Relaxed structures from a DFT study of Ti on Ni's site at the 1/2⟨110⟩ edge dislocation in Ni (Fm-3m)

They can include metastable forms and reference structures, such as a clean host or a free molecule. Learned potentials proposed many of the starting structures, and made any amorphous part.

The defect in the dipole's cell (Ni743Ti, net moment 474.9 μB), relaxed in RPBE with the first 502 atoms held:
744
Lattice="39.1815 0 0 0.065 24.6281 2.177 0 0 8.7077" pbc="T T T"
Ni 13.014 1.258 0.639
Ni 28.683 6.847 0.636
Ni 23.668 6.92 0.636
Ni 26.174 6.865 0.636
Ni 31.193 6.863 0.636
Ni 33.701 6.915 0.635
Ni 21.172 7.009 0.636
Ni 36.202 7.001 0.634
Ni 18.698 7.128 0.649
Ni 38.684 7.111 0.64
Ni 26.06 0.731 0.725
Ni 28.665 0.705 0.728
Ni 31.269 0.728 0.726
Ni 23.46 0.802 0.715
Ni 33.866 0.796 0.716
Ni 20.858 0.911 0.698
Ni 36.464 0.9 0.699
Ni 18.248 1.038 0.679
Ni 39.068 1.021 0.682
Ni 15.633 1.165 0.658
Ni 1.95 7.242 0.672
Ni 16.267 7.271 0.694
Ni 4.35 7.377 0.751
Ni 13.881 7.39 0.792
Ni 6.726 7.414 0.866
Ni 9.112 7.386 0.933
Ni 11.504 7.396 0.901
Ni 17.029 3.124 1.344
Ni 3.725 3.226 1.322
Ni 14.4 3.247 1.309
Ni 6.372 3.305 1.284
Ni 9.052 3.316 1.261
Ni 11.738 3.307 1.273
Ni 25.069 15.135 1.347
Ni 24.807 2.797 1.403
Ni 27.382 2.752 1.409
Ni 29.956 2.751 1.409
Ni 32.53 2.794 1.404
Ni 22.227 2.881 1.39
Ni 35.106 2.874 1.392
Ni 19.637 2.994 1.37
Ni 37.691 2.981 1.375
Ni 1.107 3.103 1.352
Ni 24.971 8.947 1.364
Ni 27.45 8.913 1.356
Ni 29.931 8.911 1.356
Ni 32.411 8.943 1.363
Ni 22.498 9.021 1.375
Ni 34.887 9.013 1.372
Ni 20.04 9.131 1.393
Ni 37.35 9.117 1.386
Ni 0.614 9.246 1.412
Ni 17.6 9.268 1.424
Ni 32.336 15.127 1.351
Ni 22.64 15.215 1.405
Ni 34.765 15.207 1.408
Ni 20.211 15.354 1.45
Ni 15.171 9.404 1.471
Ni 12.743 9.474 1.529
Ni 17.768 15.489 1.479
Ni 7.706 5.32 1.839
Ni 10.4 5.315 1.826
Ni 4.979 5.29 1.928
Ni 13.115 5.297 1.888
Ni 28.704 17.22 1.934
Ni 18.449 5.08 2.047
Ni 2.304 5.186 2.016
Ni 15.824 5.208 1.991
Ni 26.314 17.205 1.98
Ni 31.092 17.194 1.988
Ni 26.131 4.813 2.101
Ni 28.675 4.793 2.104
Ni 31.219 4.811 2.102
Ni 23.583 4.872 2.093
Ni 33.765 4.868 2.095
Ni 21.026 4.964 2.076
Ni 36.318 4.956 2.081
Ni 38.884 5.065 2.058
Ni 23.775 11.042 2.103
Ni 26.235 10.99 2.083
Ni 28.695 10.974 2.074
Ni 31.156 10.986 2.083
Ni 33.618 11.035 2.101
Ni 21.322 11.14 2.126
Ni 36.073 11.129 2.122
Ni 23.938 17.223 2.092
Ni 33.468 17.216 2.102
Ni 18.88 11.273 2.152
Ni 16.441 11.41 2.183
Ni 21.547 17.353 2.184
Ni 19.109 17.493 2.223
Ni 27.405 23.308 2.239
Ni 30.05 23.306 2.238
Ni 24.772 23.355 2.228
Ni 32.679 23.351 2.227
Ni 35.293 23.446 2.207
Ni 22.154 23.455 2.208
Ni 19.539 23.582 2.188
Ni 16.931 23.709 2.169
Ni 16.941 1.103 2.846
Ni 14.324 1.217 2.825
Ni 29.938 6.85 2.813
Ni 24.92 6.888 2.813
Ni 27.428 6.852 2.813
Ni 32.447 6.885 2.813
Ni 22.418 6.961 2.812
Ni 34.953 6.954 2.812
Ni 19.931 7.065 2.817
Ni 37.446 7.053 2.812
Ni 0.732 7.174 2.829
Ni 17.476 7.196 2.843
Ni 27.479 13.049 2.788
Ni 29.92 13.046 2.789
Ni 25.035 13.074 2.814
Ni 32.365 13.067 2.815
Ni 34.812 13.142 2.85
Ni 22.589 13.151 2.85
Ni 27.362 0.712 2.904
Ni 29.968 0.711 2.905
Ni 24.76 0.761 2.898
Ni 32.568 0.757 2.899
Ni 35.164 0.845 2.885
Ni 22.16 0.853 2.884
Ni 19.554 0.973 2.865
Ni 37.765 0.959 2.868
Ni 3.156 7.313 2.882
Ni 15.07 7.342 2.914
Ni 20.15 13.279 2.883
Ni 17.709 13.417 2.911
Ni 5.539 7.412 2.986
Ni 12.693 7.405 3.028
Ni 20.642 19.477 3.014
Ni 18.051 19.599 2.978
Ni 7.917 7.398 3.088
Ni 10.31 7.385 3.107
Ni 34.149 19.347 3.078
Ni 23.295 19.355 3.089
Ni 26.022 19.294 3.191
Ni 28.723 19.287 3.222
Ni 31.426 19.287 3.182
Ni 7.709 3.316 3.446
Ni 10.396 3.313 3.439
Ni 38.988 3.041 3.541
Ni 18.335 3.058 3.535
Ni 2.413 3.166 3.515
Ni 15.718 3.189 3.505
Ni 5.044 3.275 3.48
Ni 13.074 3.287 3.467
Ni 26.21 8.926 3.536
Ni 28.69 8.908 3.532
Ni 31.171 8.923 3.536
Ni 23.733 8.979 3.546
Ni 33.65 8.973 3.544
Ni 26.282 15.124 3.499
Ni 28.702 15.123 3.478
Ni 31.123 15.117 3.502
Ni 28.669 2.746 3.586
Ni 23.518 2.835 3.574
Ni 26.095 2.769 3.584
Ni 31.243 2.767 3.585
Ni 33.817 2.83 3.576
Ni 20.934 2.935 3.558
Ni 36.397 2.925 3.561
Ni 21.267 9.072 3.56
Ni 36.121 9.061 3.555
Ni 18.818 9.197 3.583
Ni 38.576 9.179 3.574
Ni 16.385 9.34 3.623
Ni 23.854 15.164 3.553
Ni 33.551 15.156 3.557
Ni 21.427 15.282 3.606
Ni 35.98 15.273 3.609
Ni 18.992 15.424 3.644
Ni 13.957 9.45 3.677
Ni 16.54 15.546 3.665
Ni 32.739 21.32 3.747
Ni 22.068 21.431 3.714
Ni 35.373 21.423 3.711
Ni 19.453 21.563 3.685
Ni 16.857 21.684 3.663
Ni 24.708 21.325 3.751
Ni 27.382 21.292 3.781
Ni 30.07 21.288 3.779
Ni 9.055 5.318 4.001
Ni 11.751 5.312 4.023
Ni 6.346 5.315 4.052
Ni 14.48 5.262 4.12
Ni 27.507 17.217 4.121
Ni 29.9 17.211 4.126
Ni 19.742 5.019 4.241
Ni 37.598 5.008 4.248
Ni 0.997 5.125 4.218
Ni 17.145 5.144 4.201
Ni 3.63 5.245 4.156
Ni 25.125 17.199 4.21
Ni 32.28 17.189 4.22
Ni 24.858 4.838 4.275
Ni 27.404 4.798 4.28
Ni 29.947 4.797 4.28
Ni 32.491 4.835 4.277
Ni 22.306 4.915 4.263
Ni 35.04 4.909 4.266
Ni 25.005 11.011 4.269
Ni 27.465 10.979 4.253
Ni 29.926 10.977 4.254
Ni 32.387 11.005 4.269
Ni 22.548 11.086 4.291
Ni 34.847 11.077 4.288
Ni 20.1 11.204 4.315
Ni 37.297 11.19 4.31
Ni 17.661 11.343 4.344
Ni 22.747 17.28 4.322
Ni 34.66 17.274 4.329
Ni 15.63 23.765 4.337
Ni 15.22 11.467 4.377
Ni 20.335 17.426 4.386
Ni 17.874 17.554 4.407
Ni 26.086 23.325 4.412
Ni 28.728 23.302 4.417
Ni 31.367 23.322 4.411
Ni 23.463 23.399 4.395
Ni 33.986 23.393 4.394
Ni 20.846 23.517 4.375
Ni 36.598 23.506 4.375
Ni 18.234 23.647 4.355
Ni 18.248 1.038 5.032
Ni 39.068 1.021 5.036
Ni 15.633 1.165 5.012
Ni 13.014 1.258 4.993
Ni 28.683 6.847 4.99
Ni 23.668 6.92 4.989
Ni 26.174 6.865 4.99
Ni 31.193 6.863 4.99
Ni 33.701 6.915 4.989
Ni 21.172 7.009 4.99
Ni 36.202 7.001 4.988
Ni 18.698 7.128 5.003
Ni 38.684 7.111 4.994
Ni 1.95 7.242 5.026
Ni 16.267 7.271 5.048
Ni 28.699 13.046 4.962
Ni 23.811 13.104 5.009
Ni 26.257 13.056 4.975
Ni 31.142 13.051 4.976
Ni 33.589 13.097 5.01
Ni 21.369 13.211 5.044
Ni 36.033 13.2 5.043
Ni 26.06 0.731 5.079
Ni 28.665 0.706 5.082
Ni 31.269 0.728 5.08
Ni 23.46 0.802 5.069
Ni 33.866 0.796 5.069
Ni 20.858 0.911 5.052
Ni 36.464 0.9 5.053
Ni 4.35 7.376 5.105
Ni 13.881 7.39 5.146
Ni 18.93 13.349 5.075
Ni 16.486 13.479 5.1
Ni 16.768 19.653 5.144
Ni 6.726 7.414 5.22
Ni 21.957 19.413 5.221
Ni 35.48 19.403 5.214
Ni 19.341 19.54 5.171
Ni 9.112 7.386 5.287
Ni 11.504 7.395 5.255
Ni 24.656 19.314 5.321
Ni 32.793 19.306 5.309
Ni 27.377 19.29 5.393
Ni 30.069 19.285 5.389
Ni 6.372 3.305 5.638
Ni 9.051 3.316 5.615
Ni 11.738 3.307 5.626
Ni 22.227 2.881 5.744
Ni 35.106 2.874 5.746
Ni 19.637 2.994 5.724
Ni 37.691 2.981 5.728
Ni 1.107 3.103 5.706
Ni 17.029 3.124 5.698
Ni 3.725 3.226 5.675
Ni 14.4 3.247 5.663
Ni 24.971 8.947 5.717
Ni 27.45 8.913 5.71
Ni 29.931 8.911 5.71
Ni 32.411 8.943 5.716
Ni 22.498 9.021 5.729
Ni 34.887 9.013 5.726
Ni 20.04 9.131 5.746
Ni 37.35 9.117 5.739
Ni 25.069 15.135 5.701
Ni 27.492 15.124 5.66
Ni 29.911 15.119 5.662
Ni 32.336 15.127 5.705
Ni 24.807 2.797 5.757
Ni 27.382 2.752 5.762
Ni 29.956 2.751 5.763
Ni 32.53 2.794 5.758
Ni 0.614 9.246 5.765
Ni 17.6 9.268 5.778
Ni 15.171 9.404 5.825
Ni 22.64 15.215 5.758
Ni 34.765 15.207 5.761
Ni 20.211 15.354 5.804
Ni 17.768 15.489 5.833
Ni 18.153 21.625 5.85
Ni 12.743 9.474 5.883
Ni 26.041 21.301 5.946
Ni 31.409 21.295 5.943
Ni 23.384 21.371 5.908
Ni 34.06 21.365 5.905
Ni 20.758 21.497 5.875
Ni 28.726 21.289 5.962
Ni 7.706 5.32 6.193
Ni 10.4 5.315 6.18
Ni 13.115 5.297 6.241
Ni 15.824 5.208 6.345
Ni 4.98 5.29 6.282
Ni 26.314 17.205 6.333
Ni 28.704 17.22 6.288
Ni 31.092 17.194 6.342
Ni 23.583 4.872 6.447
Ni 33.765 4.868 6.449
Ni 21.026 4.964 6.43
Ni 36.318 4.956 6.435
Ni 18.449 5.08 6.401
Ni 38.884 5.065 6.412
Ni 2.304 5.186 6.37
Ni 26.235 10.99 6.437
Ni 28.695 10.974 6.428
Ni 31.156 10.986 6.437
Ni 23.938 17.223 6.446
Ni 26.131 4.813 6.455
Ni 28.675 4.793 6.458
Ni 31.219 4.811 6.456
Ni 23.775 11.042 6.457
Ni 33.618 11.035 6.455
Ni 21.322 11.14 6.479
Ni 36.073 11.129 6.476
Ni 18.88 11.273 6.506
Ni 16.441 11.41 6.537
Ni 33.468 17.216 6.456
Ni 21.547 17.353 6.537
Ni 19.539 23.582 6.542
Ni 16.931 23.709 6.523
Ni 19.109 17.493 6.577
Ni 27.405 23.308 6.593
Ni 30.05 23.306 6.592
Ni 24.772 23.355 6.582
Ni 32.679 23.351 6.581
Ni 35.293 23.446 6.561
Ni 22.154 23.455 6.562
Ni 27.479 13.049 7.142
Ni 29.92 13.046 7.142
Ni 35.164 0.845 7.239
Ni 22.16 0.853 7.238
Ni 19.554 0.973 7.219
Ni 37.765 0.959 7.222
Ni 16.941 1.103 7.2
Ni 14.324 1.217 7.179
Ni 29.938 6.85 7.167
Ni 24.92 6.888 7.167
Ni 27.428 6.852 7.167
Ni 32.447 6.885 7.167
Ni 22.418 6.961 7.166
Ni 34.953 6.954 7.166
Ni 19.931 7.065 7.171
Ni 37.446 7.053 7.167
Ni 0.732 7.174 7.183
Ni 17.476 7.196 7.197
Ni 3.156 7.313 7.236
Ni 25.035 13.074 7.168
Ni 32.365 13.067 7.169
Ni 34.812 13.142 7.204
Ni 22.589 13.151 7.204
Ni 20.15 13.279 7.237
Ni 27.362 0.712 7.258
Ni 29.968 0.711 7.259
Ni 24.76 0.761 7.252
Ni 32.568 0.757 7.253
Ni 15.07 7.342 7.268
Ni 5.539 7.412 7.34
Ni 17.709 13.417 7.265
Ni 18.051 19.599 7.332
Ni 7.917 7.398 7.442
Ni 12.694 7.405 7.382
Ni 34.149 19.347 7.432
Ni 23.294 19.354 7.442
Ni 20.642 19.477 7.368
Ni 10.31 7.385 7.461
Ni 26.022 19.294 7.545
Ni 31.426 19.287 7.536
Ni 28.723 19.288 7.576
Ni 5.044 3.275 7.834
Ni 7.709 3.316 7.8
Ni 10.396 3.314 7.793
Ni 13.074 3.287 7.821
Ni 28.702 15.123 7.833
Ni 28.669 2.746 7.94
Ni 23.518 2.835 7.928
Ni 26.095 2.769 7.938
Ni 31.243 2.767 7.939
Ni 33.817 2.83 7.93
Ni 20.934 2.935 7.912
Ni 36.397 2.925 7.915
Ni 38.988 3.041 7.895
Ni 18.335 3.058 7.889
Ni 2.413 3.167 7.869
Ni 15.718 3.19 7.859
Ni 26.21 8.926 7.89
Ni 28.69 8.908 7.886
Ni 31.171 8.923 7.89
Ni 23.733 8.979 7.9
Ni 33.65 8.973 7.898
Ni 21.267 9.072 7.914
Ni 36.121 9.061 7.909
Ni 18.818 9.197 7.937
Ni 38.576 9.179 7.928
Ni 26.282 15.124 7.853
Ni 31.123 15.117 7.856
Ni 23.854 15.164 7.907
Ni 33.551 15.156 7.911
Ni 16.385 9.34 7.977
Ni 13.957 9.45 8.031
Ni 21.427 15.282 7.961
Ni 35.98 15.273 7.963
Ni 18.992 15.424 7.998
Ni 16.54 15.546 8.019
Ni 19.453 21.563 8.038
Ni 16.857 21.684 8.016
Ni 24.707 21.325 8.105
Ni 27.382 21.292 8.135
Ni 30.069 21.288 8.133
Ni 32.739 21.32 8.101
Ni 22.068 21.431 8.067
Ni 35.373 21.423 8.065
Ni 6.346 5.315 8.406
Ni 9.054 5.318 8.355
Ni 11.751 5.312 8.377
Ni 3.63 5.245 8.51
Ni 14.48 5.262 8.474
Ni 27.507 17.217 8.475
Ni 29.901 17.211 8.48
Ni 24.858 4.838 8.629
Ni 27.404 4.798 8.634
Ni 29.947 4.797 8.635
Ni 32.491 4.835 8.631
Ni 22.306 4.915 8.617
Ni 35.04 4.909 8.62
Ni 19.742 5.019 8.595
Ni 37.598 5.008 8.602
Ni 0.997 5.125 8.572
Ni 17.145 5.144 8.556
Ni 25.005 11.011 8.623
Ni 27.465 10.979 8.608
Ni 29.926 10.976 8.608
Ni 32.387 11.005 8.623
Ni 22.548 11.086 8.645
Ni 34.847 11.077 8.642
Ni 25.125 17.2 8.564
Ni 32.28 17.189 8.575
Ni 20.1 11.204 8.669
Ni 37.297 11.19 8.664
Ni 17.661 11.343 8.698
Ni 15.22 11.467 8.731
Ni 22.747 17.28 8.676
Ni 34.66 17.274 8.683
Ni 20.335 17.426 8.74
Ni 23.463 23.399 8.749
Ni 33.986 23.393 8.749
Ni 20.846 23.517 8.729
Ni 36.598 23.506 8.729
Ni 18.234 23.647 8.709
Ni 15.63 23.765 8.691
Ni 17.874 17.554 8.761
Ni 26.086 23.325 8.766
Ni 28.728 23.303 8.771
Ni 31.367 23.322 8.765
Ni 28.699 13.046 9.315
Ni 26.258 13.056 9.329
Ni 31.142 13.051 9.331
Ni 23.811 13.104 9.363
Ni 33.589 13.097 9.364
Ni 21.369 13.211 9.398
Ni 36.033 13.2 9.397
Ni 18.93 13.349 9.429
Ni 16.486 13.479 9.454
Ni 19.341 19.54 9.525
Ni 16.768 19.653 9.498
Ni 21.957 19.413 9.576
Ni 35.48 19.403 9.569
Ni 24.656 19.314 9.675
Ni 27.377 19.289 9.747
Ni 30.069 19.285 9.744
Ni 32.793 19.306 9.663
Ni 27.492 15.124 10.014
Ni 29.911 15.119 10.016
Ni 20.758 21.497 10.229
Ni 18.153 21.625 10.204
Ni 26.041 21.301 10.3
Ni 28.726 21.289 10.316
Ni 31.409 21.295 10.297
Ni 23.384 21.371 10.262
Ni 34.06 21.365 10.259
Ni 5.108 1.246 0.642
Ni 7.735 1.298 0.629
Ni 10.381 1.301 0.628
Ni 2.494 1.146 0.662
Ni 3.046 9.379 1.455
Ni 5.475 9.47 1.511
Ni 37.193 15.34 1.451
Ni 0.453 15.47 1.478
Ni 2.912 15.576 1.495
Ni 5.381 15.633 1.501
Ni 15.31 15.594 1.494
Ni 7.887 15.669 1.508
Ni 10.362 15.69 1.513
Ni 12.839 15.661 1.505
Ni 7.901 9.484 1.559
Ni 10.321 9.478 1.566
Ni 38.518 11.255 2.146
Ni 6.52 23.875 2.14
Ni 9.125 23.904 2.138
Ni 11.729 23.88 2.142
Ni 1.776 11.388 2.175
Ni 4.219 11.493 2.21
Ni 6.668 11.547 2.245
Ni 13.998 11.509 2.218
Ni 35.86 17.344 2.189
Ni 38.295 17.478 2.226
Ni 1.575 17.59 2.234
Ni 16.634 17.608 2.233
Ni 4.073 17.68 2.234
Ti 6.609 17.74 2.235
Ni 11.655 17.743 2.233
Ni 14.143 17.693 2.233
Ni 9.146 17.759 2.233
Ni 37.902 23.568 2.189
Ni 1.325 23.69 2.17
Ni 3.921 23.801 2.152
Ni 14.33 23.814 2.152
Ni 9.112 11.555 2.263
Ni 11.552 11.55 2.251
Ni 3.8 1.201 2.83
Ni 6.418 1.278 2.812
Ni 9.056 1.304 2.805
Ni 11.7 1.286 2.81
Ni 1.188 1.084 2.85
Ni 37.252 13.265 2.881
Ni 0.512 13.399 2.909
Ni 2.962 13.516 2.932
Ni 15.26 13.53 2.934
Ni 7.865 19.83 2.947
Ni 10.401 19.813 2.942
Ni 12.944 19.775 2.948
Ni 5.419 13.586 2.954
Ni 7.882 13.619 2.971
Ni 10.341 13.628 2.971
Ni 12.803 13.599 2.956
Ni 36.788 19.465 3.011
Ni 0.19 19.584 2.979
Ni 2.747 19.688 2.957
Ni 15.492 19.702 2.959
Ni 5.289 19.786 2.952
Ni 1.831 9.314 3.608
Ni 38.414 15.409 3.644
Ni 6.55 21.841 3.635
Ni 11.702 21.843 3.639
Ni 14.276 21.781 3.647
Ni 9.141 21.881 3.641
Ni 4.26 9.436 3.659
Ni 6.689 9.485 3.716
Ni 9.111 9.481 3.745
Ni 11.531 9.481 3.729
Ni 1.685 15.53 3.664
Ni 4.159 15.628 3.676
Ni 14.074 15.634 3.677
Ni 6.634 15.656 3.704
Ni 9.11 15.702 3.689
Ni 11.596 15.683 3.686
Ni 37.981 21.549 3.684
Ni 1.389 21.668 3.664
Ni 3.957 21.786 3.653
Ni 0.557 11.322 4.337
Ni 2.618 23.753 4.341
Ni 5.221 23.844 4.321
Ni 7.822 23.896 4.314
Ni 10.433 23.902 4.319
Ni 13.032 23.854 4.324
Ni 2.997 11.449 4.369
Ni 5.443 11.528 4.405
Ni 12.775 11.536 4.413
Ni 7.891 11.554 4.434
Ni 10.331 11.557 4.437
Ni 37.073 17.414 4.39
Ni 0.351 17.538 4.41
Ni 2.838 17.641 4.409
Ni 5.339 17.713 4.43
Ni 12.889 17.723 4.411
Ni 15.388 17.654 4.411
Ni 7.878 17.753 4.43
Ni 10.384 17.757 4.408
Ni 39.202 23.631 4.357
Ni 2.495 1.143 5.016
Ni 5.107 1.246 4.996
Ni 7.735 1.297 4.983
Ni 10.379 1.298 4.982
Ni 38.472 13.333 5.072
Ni 1.735 13.461 5.097
Ni 4.191 13.562 5.119
Ni 9.111 13.632 5.149
Ni 11.573 13.617 5.141
Ni 14.032 13.571 5.122
Ni 1.473 19.637 5.144
Ni 4.023 19.731 5.127
Ni 14.215 19.742 5.129
Ni 6.578 19.784 5.108
Ni 9.13 19.816 5.118
Ni 11.669 19.797 5.122
Ni 6.651 13.594 5.154
Ni 38.086 19.525 5.169
Ni 3.046 9.381 5.808
Ni 37.194 15.341 5.806
Ni 0.456 15.472 5.833
Ni 2.917 15.58 5.847
Ni 15.309 15.595 5.849
Ni 2.681 21.72 5.834
Ni 15.565 21.736 5.831
Ni 5.262 21.803 5.81
Ni 12.988 21.816 5.819
Ni 7.838 21.851 5.805
Ni 10.415 21.858 5.816
Ni 5.475 9.47 5.865
Ni 7.902 9.484 5.913
Ni 10.321 9.48 5.919
Ni 5.393 15.653 5.868
Ni 7.875 15.69 5.875
Ni 10.357 15.693 5.865
Ni 12.836 15.663 5.859
Ni 36.68 21.485 5.874
Ni 0.097 21.61 5.851
Ni 38.517 11.254 6.499
Ni 1.776 11.388 6.528
Ni 35.86 17.345 6.543
Ni 37.901 23.569 6.543
Ni 1.322 23.691 6.526
Ni 3.924 23.797 6.506
Ni 14.331 23.814 6.507
Ni 6.521 23.875 6.49
Ni 9.123 23.899 6.492
Ni 11.732 23.881 6.498
Ni 4.22 11.498 6.563
Ni 6.668 11.545 6.602
Ni 11.553 11.55 6.604
Ni 13.998 11.509 6.572
Ni 9.111 11.559 6.616
Ni 38.299 17.478 6.58
Ni 1.592 17.591 6.588
Ni 16.634 17.608 6.587
Ni 4.074 17.679 6.588
Ni 6.608 17.737 6.586
Ni 11.637 17.744 6.587
Ni 14.139 17.693 6.587
Ni 9.145 17.758 6.587
Ni 1.19 1.083 7.203
Ni 3.8 1.2 7.183
Ni 6.418 1.279 7.165
Ni 9.056 1.304 7.158
Ni 11.699 1.285 7.163
Ni 37.252 13.265 7.235
Ni 0.51 13.398 7.262
Ni 2.959 13.514 7.284
Ni 15.261 13.53 7.288
Ni 5.419 13.592 7.312
Ni 7.882 13.625 7.329
Ni 10.345 13.626 7.323
Ni 12.804 13.599 7.309
Ni 0.192 19.583 7.332
Ni 2.752 19.685 7.314
Ni 15.49 19.701 7.312
Ni 5.304 19.763 7.291
Ni 7.851 19.806 7.286
Ni 10.396 19.81 7.299
Ni 12.941 19.774 7.302
Ni 36.79 19.465 7.364
Ni 1.831 9.314 7.962
Ni 4.26 9.435 8.012
Ni 38.413 15.408 7.998
Ni 1.683 15.529 8.019
Ni 4.149 15.618 8.033
Ni 14.074 15.633 8.031
Ni 9.121 15.692 8.046
Ni 11.598 15.682 8.04
Ni 37.982 21.549 8.038
Ni 1.392 21.666 8.018
Ni 3.977 21.763 8
Ni 11.699 21.841 7.993
Ni 14.275 21.78 8.001
Ni 6.55 21.851 7.973
Ni 9.122 21.858 7.988
Ni 6.689 9.485 8.069
Ni 9.111 9.48 8.098
Ni 11.531 9.48 8.083
Ni 6.634 15.682 8.051
Ni 0.555 11.321 8.69
Ni 2.994 11.443 8.721
Ni 37.074 17.414 8.743
Ni 5.34 17.712 8.744
Ni 7.877 17.751 8.744
Ni 39.204 23.63 8.711
Ni 2.625 23.746 8.692
Ni 5.22 23.843 8.676
Ni 7.822 23.895 8.669
Ni 10.426 23.895 8.67
Ni 13.03 23.852 8.677
Ni 5.443 11.525 8.759
Ni 12.776 11.535 8.766
Ni 7.89 11.552 8.788
Ni 10.334 11.55 8.789
Ni 0.351 17.537 8.762
Ni 2.839 17.637 8.767
Ni 12.889 17.722 8.763
Ni 15.388 17.654 8.763
Ni 10.384 17.753 8.766
Ni 38.471 13.332 9.426
Ni 1.732 13.458 9.45
Ni 4.178 13.539 9.468
Ni 6.65 13.607 9.495
Ni 9.123 13.608 9.498
Ni 11.576 13.615 9.495
Ni 14.033 13.57 9.476
Ni 38.087 19.525 9.522
Ni 1.475 19.636 9.498
Ni 4.037 19.723 9.483
Ni 14.215 19.742 9.483
Ni 6.578 19.811 9.456
Ni 9.116 19.808 9.474
Ni 11.667 19.796 9.476
Ni 36.68 21.485 10.227
Ni 0.098 21.609 10.204
Ni 2.687 21.718 10.184
Ni 15.565 21.736 10.185
Ni 5.262 21.811 10.17
Ni 12.986 21.816 10.172
Ni 7.838 21.859 10.164
Ni 10.41 21.855 10.166
